Relaxed crystal structures

K2Hg3Ge2S8 (C2), relaxed in PBE:
{"group": "C2", "cell": {"a": 9.828, "b": 8.705, "c": 9.88, "beta": 94.76}, "sites": [["K", "4c", 0.2169, 0, 0.7323], ["Hg", "2a", 0, 0.3126, 0], ["Hg", "2a", 0, 0.7966, 0], ["Hg", "2b", 0, 0.6254, 0.5], ["Ge", "4c", 0.2322, 0.4891, 0.775], ["S", "4c", 0.0388, 0.3476, 0.7601], ["S", "4c", 0.0812, 0.8387, 0.2381], ["S", "4c", 0.2336, 0.629, 0.5796], ["S", "4c", 0.2508, 0.1342, 0.0429]]}

K2HfS3 (Cmc21), relaxed in PBE:
{"group": "Cmc2_1", "cell": {"a": 12.43, "b": 8.31, "c": 6.861}, "sites": [["K", "8b", 0.1602, 0.6563, 0.235], ["Hf", "4a", 0, 0.0875, 0.2776], ["S", "4a", 0, 0.3643, 0.3414], ["S", "8b", 0.1368, 0.0251, 0.0111]]}

KHS (R3m), relaxed in PBE:
{"group": "R3m", "cell": {"a": 5.018, "c": 9.968}, "sites": [["K", "3a", 0, 0, 0], ["S", "3a", 0, 0, 0.4945], ["H", "3a", 0, 0, 0.6304]]}

K3TaS4 (Cmc21), relaxed in PBE:
{"group": "Cmc2_1", "cell": {"a": 10.826, "b": 11.658, "c": 7.761}, "sites": [["K", "4a", 0, 0.1847, 0.52], ["K", "8b", 0.2871, 0.0447, 0.0201], ["Ta", "4a", 0, 0.2603, 0.0204], ["S", "4a", 0, 0.3961, 0.2353], ["S", "4a", 0, 0.0793, 0.137], ["S", "8b", 0.1723, 0.2826, 0.853]]}

K2ZrS3 (Cmc21), relaxed in PBE:
{"group": "Cmc2_1", "cell": {"a": 12.468, "b": 8.296, "c": 6.907}, "sites": [["K", "8b", 0.1612, 0.657, 0.235], ["Zr", "4a", 0, 0.0893, 0.2786], ["S", "4a", 0, 0.3674, 0.3458], ["S", "8b", 0.1373, 0.0255, 0.0111]]}

KHf2S4 (P2/m), no spin, relaxed in PBE:
{"group": "P2/m", "cell": {"a": 6.241, "b": 3.658, "c": 7.904, "beta": 90.37}, "sites": [["Hf", "1a", 0, 0, 0], ["Hf", "1e", 0.5, 0.5, 0], ["K", "1c", 0, 0, 0.5], ["S", "2m", 0.3363, 0, 0.1879], ["S", "2n", 0.836, 0.5, 0.1906]]}
